Relaxed structures from a DFT study of S substituting for W at the (103)[010] symmetric tilt grain boundary in C11b WSi2

They can include metastable forms and reference structures, such as a clean host or a free molecule. Learned potentials proposed many of the starting structures, and made any amorphous part.

A slab (SSi140W69), relaxed in r2SCAN with the first 15 atoms held:
210
Lattice="8.029 -6.1993 0 8.029 6.1993 0 0 0 39.41" pbc="T T F"
Si 8.028 -5.709 20.717
W 6.422 -3.69 20.716
W 9.634 -3.69 20.716
Si 4.816 -1.646 20.717
Si 8.028 -1.646 20.717
Si 11.24 -1.646 20.717
Si 3.211 0.49 20.717
Si 6.422 0.49 20.717
Si 9.634 0.49 20.717
Si 12.845 0.49 20.717
W 4.816 2.509 20.716
W 8.028 2.509 20.716
W 11.24 2.509 20.716
Si 6.422 4.553 20.717
Si 9.634 4.553 20.717
S 6.424 1.481 5.115
Si 3.267 -0.517 6.446
Si 9.586 -0.516 6.446
Si 12.867 -0.536 6.495
Si 8.018 5.663 6.493
Si 6.423 -4.526 6.566
Si 9.609 -4.471 6.6
Si 6.427 -0.569 6.576
Si 4.626 1.662 6.556
Si 8.219 1.666 6.562
Si 11.268 1.727 6.602
W 6.427 3.61 6.638
W 4.84 -2.54 6.672
W 8.012 -2.54 6.673
W 11.215 -2.515 6.672
W 9.666 3.684 6.674
Si 12.862 -2.104 8.542
W 1.617 -0.012 8.533
W 11.235 -0.011 8.533
Si 6.425 2.034 8.539
Si 8.018 4.097 8.543
Si 8.025 -4.156 8.566
Si 3.226 -2.084 8.563
Si 6.426 -2.108 8.602
Si 9.625 -2.084 8.562
W 4.819 -0.003 8.559
W 8.033 -0.002 8.558
W 14.455 -0.01 8.55
Si 12.857 2.044 8.567
Si 3.193 2.075 8.596
Si 9.659 2.075 8.597
Si 8.033 -5.794 10.566
W 6.426 -3.733 10.624
W 9.633 -3.729 10.62
Si 4.819 -1.663 10.602
Si 8.032 -1.663 10.602
Si 11.243 -1.664 10.591
Si 3.212 0.41 10.572
Si 6.425 0.414 10.572
Si 9.639 0.41 10.572
Si 12.847 0.406 10.566
W 4.82 2.471 10.613
W 8.03 2.471 10.613
W 11.247 2.47 10.62
Si 6.426 4.53 10.586
Si 9.637 4.535 10.591
Si 4.822 -3.305 12.611
Si 8.029 -3.305 12.611
Si 11.244 -3.306 12.605
W 3.213 -1.243 12.619
W 6.426 -1.242 12.623
W 9.639 -1.243 12.619
W 12.848 -1.244 12.617
Si 1.607 0.817 12.62
Si 4.819 0.817 12.619
Si 8.031 0.817 12.619
Si 11.245 0.817 12.62
Si 14.455 0.812 12.619
Si 6.426 2.895 12.605
Si 9.637 2.894 12.605
W 8.032 4.955 12.617
W 8.031 -4.952 14.645
Si 1.608 -0.812 14.627
Si 4.819 -0.811 14.628
Si 8.032 -0.811 14.628
Si 11.244 -0.811 14.627
Si 14.454 -0.812 14.627
W 3.213 1.247 14.643
W 6.425 1.248 14.644
W 9.637 1.248 14.643
W 12.849 1.247 14.645
Si 4.82 3.308 14.649
Si 8.031 3.308 14.649
Si 6.426 -2.891 14.652
Si 9.638 -2.891 14.65
Si 11.242 3.308 14.65
Si 6.425 -4.521 16.652
Si 9.637 -4.521 16.652
W 4.819 -2.46 16.666
W 8.031 -2.46 16.666
W 11.243 -2.46 16.665
Si 3.213 -0.405 16.667
Si 6.425 -0.405 16.667
Si 9.637 -0.405 16.667
Si 12.848 -0.405 16.667
Si 4.819 1.678 16.651
Si 8.031 1.679 16.651
Si 11.243 1.678 16.652
W 6.425 3.74 16.666
W 9.637 3.74 16.666
Si 8.031 5.794 16.667
Si 8.031 -4.114 18.689
Si 3.213 -2.034 18.69
Si 6.425 -2.033 18.69
Si 9.637 -2.033 18.69
Si 12.848 -2.034 18.69
W 1.609 0.023 18.678
W 4.82 0.024 18.677
W 8.032 0.024 18.678
W 11.244 0.023 18.677
W 14.455 0.023 18.678
Si 3.213 2.085 18.688
Si 6.424 2.085 18.688
Si 9.636 2.085 18.688
Si 12.848 2.085 18.688
Si 8.031 4.166 18.69
Si 8.026 -4.115 22.748
Si 3.209 -2.035 22.746
Si 6.42 -2.034 22.746
Si 9.631 -2.034 22.746
Si 12.843 -2.035 22.746
Si 3.209 2.084 22.748
Si 6.42 2.083 22.747
Si 9.631 2.084 22.747
Si 12.843 2.084 22.748
Si 8.026 4.164 22.745
W 1.6 0.023 22.753
W 4.813 0.022 22.752
W 8.023 0.022 22.755
W 11.234 0.022 22.753
W 14.447 0.023 22.753
Si 6.417 -4.519 24.783
Si 9.634 -4.519 24.783
W 4.815 -2.459 24.764
W 8.026 -2.458 24.769
W 11.237 -2.459 24.764
Si 3.21 -0.405 24.767
Si 6.42 -0.405 24.77
Si 9.631 -0.405 24.77
Si 12.842 -0.405 24.767
Si 4.818 1.679 24.785
Si 8.026 1.679 24.785
Si 11.234 1.679 24.785
W 6.421 3.738 24.762
W 9.631 3.739 24.763
Si 8.026 5.796 24.765
W 8.026 -4.944 26.786
Si 6.42 -2.886 26.792
Si 9.631 -2.886 26.792
Si 1.601 -0.816 26.801
Si 4.82 -0.81 26.809
Si 8.026 -0.809 26.811
Si 11.231 -0.81 26.81
Si 14.45 -0.816 26.801
W 6.425 1.245 26.796
W 9.626 1.245 26.796
W 3.21 1.252 26.786
W 12.841 1.252 26.786
Si 4.816 3.306 26.787
Si 8.026 3.306 26.791
Si 11.236 3.306 26.787
Si 4.808 -3.291 28.824
Si 8.025 -3.282 28.837
Si 11.244 -3.291 28.823
W 3.206 -1.233 28.778
W 6.43 -1.23 28.82
W 9.621 -1.23 28.82
W 12.845 -1.234 28.778
Si 1.603 0.831 28.798
Si 4.835 0.817 28.839
Si 11.216 0.817 28.839
Si 14.449 0.831 28.798
Si 6.426 2.886 28.85
Si 9.626 2.887 28.849
W 8.026 4.951 28.79
Si 8.025 0.822 28.852
Si 8.026 -5.779 30.816
W 6.433 -3.707 30.832
W 9.62 -3.707 30.831
Si 4.797 -1.663 30.844
Si 11.253 -1.664 30.845
Si 3.208 0.413 30.817
Si 12.843 0.413 30.816
W 4.808 2.484 30.826
W 11.244 2.485 30.826
Si 6.405 4.558 30.823
Si 9.647 4.557 30.823
Si 8.026 -1.676 30.902
W 8.026 2.478 30.918
Si 6.494 0.376 30.994
Si 9.558 0.376 30.994
W 1.58 -0.004 32.709
W 14.473 -0.002 32.709
W 4.741 -0.037 32.755
W 11.313 -0.037 32.753
Si 8.026 4.238 32.757
Si 8.03 -4.053 32.903
Si 6.173 -2.134 32.926
Si 9.881 -2.138 32.929
Si 3.076 -2.016 32.852
Si 12.974 -2.015 32.85
Si 3.183 1.979 32.906
Si 6.244 2.006 32.931
Si 9.811 2.005 32.935
Si 12.867 1.98 32.905

A slab (SSi140W69), relaxed in r2SCAN with the first 15 atoms held:
210
Lattice="8.029 -6.1993 0 8.029 6.1993 0 0 0 39.41" pbc="T T F"
Si 8.028 -5.709 20.717
W 6.422 -3.69 20.716
W 9.634 -3.69 20.716
Si 4.816 -1.646 20.717
Si 8.028 -1.646 20.717
Si 11.24 -1.646 20.717
Si 3.211 0.49 20.717
Si 6.422 0.49 20.717
Si 9.634 0.49 20.717
Si 12.845 0.49 20.717
W 4.816 2.509 20.716
W 8.028 2.509 20.716
W 11.24 2.509 20.716
Si 6.422 4.553 20.717
Si 9.634 4.553 20.717
Si 3.217 -0.508 6.495
Si 6.428 -0.508 6.495
Si 9.64 -0.508 6.495
Si 12.852 -0.508 6.495
Si 8.034 5.691 6.495
Si 6.421 -4.494 6.586
Si 9.632 -4.494 6.586
Si 4.815 1.705 6.586
Si 8.027 1.706 6.586
Si 11.238 1.705 6.586
W 4.822 -2.532 6.668
W 8.033 -2.532 6.668
W 11.245 -2.532 6.668
W 6.427 3.668 6.668
W 9.639 3.668 6.668
W 1.607 -0.01 8.55
W 4.819 -0.01 8.55
W 8.031 -0.01 8.55
W 11.242 -0.01 8.55
W 14.454 -0.01 8.55
Si 8.031 -4.152 8.563
Si 3.214 -2.097 8.561
Si 6.426 -2.097 8.561
Si 9.637 -2.097 8.561
Si 12.849 -2.097 8.561
Si 3.214 2.048 8.564
Si 6.425 2.048 8.564
Si 9.637 2.048 8.563
Si 12.849 2.048 8.563
Si 8.032 4.102 8.561
Si 8.031 -5.789 10.571
W 6.425 -3.729 10.618
W 9.636 -3.729 10.618
Si 4.819 -1.666 10.596
Si 8.031 -1.666 10.596
Si 11.242 -1.666 10.596
Si 3.213 0.411 10.571
Si 6.425 0.411 10.571
Si 9.637 0.411 10.571
Si 12.848 0.411 10.571
W 4.819 2.47 10.618
W 8.031 2.47 10.618
W 11.242 2.47 10.618
Si 6.425 4.534 10.596
Si 9.637 4.534 10.596
Si 4.819 -3.306 12.607
Si 8.031 -3.307 12.607
Si 11.242 -3.306 12.607
W 3.213 -1.244 12.62
W 6.425 -1.244 12.62
W 9.636 -1.244 12.62
W 12.848 -1.244 12.62
Si 1.607 0.815 12.62
Si 4.819 0.816 12.62
Si 8.031 0.815 12.62
Si 11.242 0.816 12.62
Si 14.454 0.815 12.62
Si 6.425 2.893 12.607
Si 9.637 2.893 12.607
W 8.031 4.956 12.62
W 8.03 -4.952 14.645
Si 1.607 -0.812 14.628
Si 4.819 -0.812 14.628
Si 8.031 -0.812 14.628
Si 11.242 -0.812 14.628
Si 14.454 -0.812 14.628
W 3.213 1.247 14.645
W 6.425 1.247 14.645
W 9.636 1.247 14.645
W 12.848 1.247 14.645
Si 8.03 3.307 14.65
Si 11.242 3.307 14.65
Si 6.425 -2.892 14.65
Si 9.636 -2.892 14.65
Si 4.819 3.307 14.65
Si 6.425 -4.521 16.652
Si 9.636 -4.521 16.652
W 4.819 -2.46 16.666
W 8.03 -2.46 16.666
W 11.242 -2.46 16.666
Si 3.213 -0.406 16.668
Si 6.425 -0.406 16.668
Si 9.636 -0.406 16.668
Si 12.848 -0.406 16.668
Si 4.819 1.678 16.652
Si 8.03 1.678 16.652
Si 11.242 1.678 16.652
W 6.424 3.739 16.666
W 9.636 3.739 16.666
Si 8.03 5.793 16.668
Si 8.03 -4.114 18.69
Si 3.213 -2.034 18.691
Si 6.424 -2.033 18.691
Si 9.636 -2.034 18.691
Si 12.847 -2.034 18.691
W 1.608 0.023 18.678
W 4.819 0.023 18.677
W 8.031 0.024 18.677
W 11.242 0.024 18.678
W 14.454 0.023 18.678
Si 3.212 2.086 18.69
Si 6.424 2.085 18.689
Si 9.636 2.085 18.689
Si 12.848 2.085 18.689
Si 8.03 4.166 18.691
Si 3.21 -2.036 22.747
Si 6.421 -2.035 22.748
Si 9.632 -2.035 22.748
Si 12.843 -2.036 22.747
W 8.025 0.021 22.75
Si 3.209 2.084 22.75
Si 6.42 2.083 22.748
Si 9.632 2.083 22.748
Si 12.843 2.084 22.75
Si 8.026 4.163 22.746
Si 8.026 -4.115 22.751
W 1.601 0.024 22.751
W 4.813 0.022 22.75
W 11.236 0.022 22.751
W 14.448 0.023 22.75
Si 6.417 -4.518 24.785
Si 9.636 -4.518 24.785
W 4.815 -2.46 24.763
W 8.026 -2.458 24.769
W 11.237 -2.46 24.763
Si 3.21 -0.405 24.77
Si 6.42 -0.405 24.772
Si 9.632 -0.405 24.772
Si 12.842 -0.405 24.77
Si 4.818 1.678 24.785
Si 8.026 1.677 24.786
Si 11.235 1.677 24.785
W 6.421 3.739 24.759
W 9.632 3.739 24.759
Si 8.026 5.796 24.766
W 8.026 -4.942 26.781
Si 6.418 -2.884 26.798
Si 9.634 -2.884 26.798
Si 1.6 -0.816 26.802
Si 4.819 -0.809 26.815
Si 8.026 -0.804 26.815
Si 11.234 -0.809 26.815
Si 14.453 -0.816 26.801
W 6.417 1.247 26.785
W 9.635 1.246 26.785
W 3.212 1.251 26.789
W 12.841 1.251 26.789
Si 4.817 3.306 26.79
Si 8.026 3.304 26.79
Si 11.235 3.306 26.79
Si 4.794 -3.292 28.838
Si 8.026 -3.277 28.832
Si 11.258 -3.292 28.838
W 3.204 -1.235 28.783
W 6.43 -1.23 28.829
W 9.623 -1.229 28.829
W 12.849 -1.235 28.782
Si 1.601 0.827 28.796
Si 4.841 0.819 28.847
Si 11.211 0.819 28.847
Si 14.451 0.827 28.797
Si 6.424 2.885 28.849
Si 9.628 2.884 28.849
W 8.027 4.954 28.78
Si 8.026 0.828 28.851
Si 8.027 -5.78 30.796
W 6.441 -3.699 30.822
W 9.611 -3.699 30.821
Si 4.787 -1.67 30.843
Si 11.265 -1.669 30.842
Si 3.195 0.416 30.812
Si 12.858 0.416 30.812
W 8.026 2.509 30.802
Si 8.026 -1.657 30.913
W 4.811 2.47 30.853
W 11.242 2.47 30.853
Si 6.417 4.521 30.857
Si 9.636 4.52 30.858
Si 6.457 0.426 30.997
Si 9.596 0.427 30.997
W 1.583 0.039 32.703
W 14.471 0.039 32.703
W 4.678 -0.048 32.771
W 11.376 -0.049 32.771
Si 8.028 4.359 32.811
Si 8.026 -4.035 32.897
Si 6.184 -2.083 32.918
Si 9.879 -2.088 32.919
Si 3.07 -1.969 32.942
Si 12.983 -1.97 32.939
Si 3.095 2.008 32.938
Si 12.964 2.009 32.942
Si 5.584 2.079 33.449
S 8.026 2.289 33.362
Si 10.489 2.08 33.464
